Relaxed surfaces of CaMgCu2P2 (P-3m1)

Miller indices refer to the conventional cell with roughly a = 4.0 Å, c = 7.4 Å. A slab's termination, or an adsorbate's site, needn't be the most stable one. Unless it was free, the lattice is the bulk crystal's, which may come from another functional.

A (0001) slab (2 Ca, 4 Cu, 2 Mg and 4 P atoms), relaxed in RPBE:
12
Lattice="4.0314 0 0 0 6.9825 0 0 0 22.5138" pbc="T T F"
Mg 0 0.047 8.027
Cu 0 4.539 8.96
P 2.016 5.762 9.075
Cu 2.016 1.159 9.232
P 0 2.275 9.336
Ca 2.016 3.485 11.114
Ca 0 0.006 11.4
P 2.016 1.216 13.177
Cu 0 2.332 13.282
P 0 4.712 13.439
Cu 2.016 5.935 13.554
Mg 2.016 3.445 14.487

A (0001) slab with N added as an adsorbate (4 Ca, 8 Cu, 4 Mg, 1 N and 8 P atoms), relaxed in RPBE with the first 14 atoms held:
25
Lattice="4.0314 6.9825 0 -4.0314 6.9825 0 0 0 22.5138" pbc="T T F"
Mg 0 0.047 6.777
Mg 0 7.029 6.777
Cu 0 4.539 7.71
Cu 0 11.521 7.71
P -2.016 5.762 7.825
P 2.016 5.762 7.825
Cu -2.016 8.141 7.982
Cu 2.016 8.141 7.982
P 0 2.275 8.086
P 0 9.258 8.086
Ca -2.016 10.467 9.864
Ca 2.016 10.467 9.864
Ca 0 0.006 10.15
Ca 0 6.989 10.15
P -1.993 8.202 11.895
P 1.993 8.202 11.895
Cu 0 2.249 12.016
P 0 4.728 12.088
Cu 0 9.323 12.093
Cu -2.026 5.91 12.188
Cu 2.026 5.91 12.188
P 0 11.663 12.274
Mg -2.054 10.359 13.429
Mg 2.054 10.359 13.429
N 0 3.836 13.618

A (0001) slab with Cu2MgP2 beyond the crystal's formula (1 Ca, 4 Cu, 2 Mg and 4 P atoms), relaxed in r2SCAN:
11
Lattice="3.9638 0 0 -1.9819 3.4327 0 0 0 25.8619" pbc="T T F"
Cu 0 2.288 7.467
P 1.982 1.144 7.666
Mg 0 0 9.13
Cu 1.982 1.144 10.641
P 0 2.288 11.036
Ca 0 0 12.931
P 1.982 1.144 14.826
Cu 0 2.288 15.221
Mg 0 0 16.732
P 0 2.288 18.196
Cu 1.982 1.144 18.395

A (0001) slab (4 Ca, 8 Cu, 4 Mg and 8 P atoms), relaxed in r2SCAN:
24
Lattice="3.9638 0 0 0 6.8655 0 0 0 29.7323" pbc="T T F"
Mg 0 0.071 7.997
Cu 0 4.503 8.973
P 1.982 5.691 9.042
Cu 1.982 1.171 9.186
P 0 2.268 9.312
Ca 1.982 3.442 11.115
Ca 0 -0.001 11.247
P 1.982 1.148 13.142
P 0 4.575 13.101
Cu 0 2.297 13.273
Cu 1.982 5.716 13.306
Mg 0 0 14.866
Mg 1.982 3.433 14.866
Cu 1.982 1.15 16.427
Cu 0 4.569 16.459
P 0 2.29 16.632
P 1.982 5.718 16.59
Ca 0 0.001 18.485
Ca 1.982 3.423 18.617
P 0 4.597 20.42
Cu 1.982 5.694 20.546
P 1.982 1.175 20.691
Cu 0 2.363 20.759
Mg 0 6.795 21.736

A (0001) slab (4 Ca, 8 Cu, 4 Mg and 8 P atoms), relaxed in r2SCAN:
24
Lattice="3.9638 0 0 0 6.8655 0 0 0 29.7323" pbc="T T F"
Ca 0 6.442 7.953
P 1.982 0.994 9.3
Cu 0 2.177 9.365
P 0 4.413 9.737
Cu 1.982 5.607 10.086
Mg 1.982 3.151 11.079
Mg 0 0.124 11.302
Cu 0 4.572 12.498
Cu 1.982 1.137 12.876
P 1.982 5.726 12.936
P 0 2.288 12.962
Ca 0 0 14.866
Ca 1.982 3.433 14.866
P 1.982 1.139 16.796
P 0 4.577 16.77
Cu 1.982 5.728 16.856
Cu 0 2.294 17.234
Mg 0 6.742 18.431
Mg 1.982 3.714 18.654
Cu 1.982 1.258 19.646
P 0 2.453 19.995
Cu 0 4.688 20.367
P 1.982 5.871 20.432
Ca 0 0.423 21.78
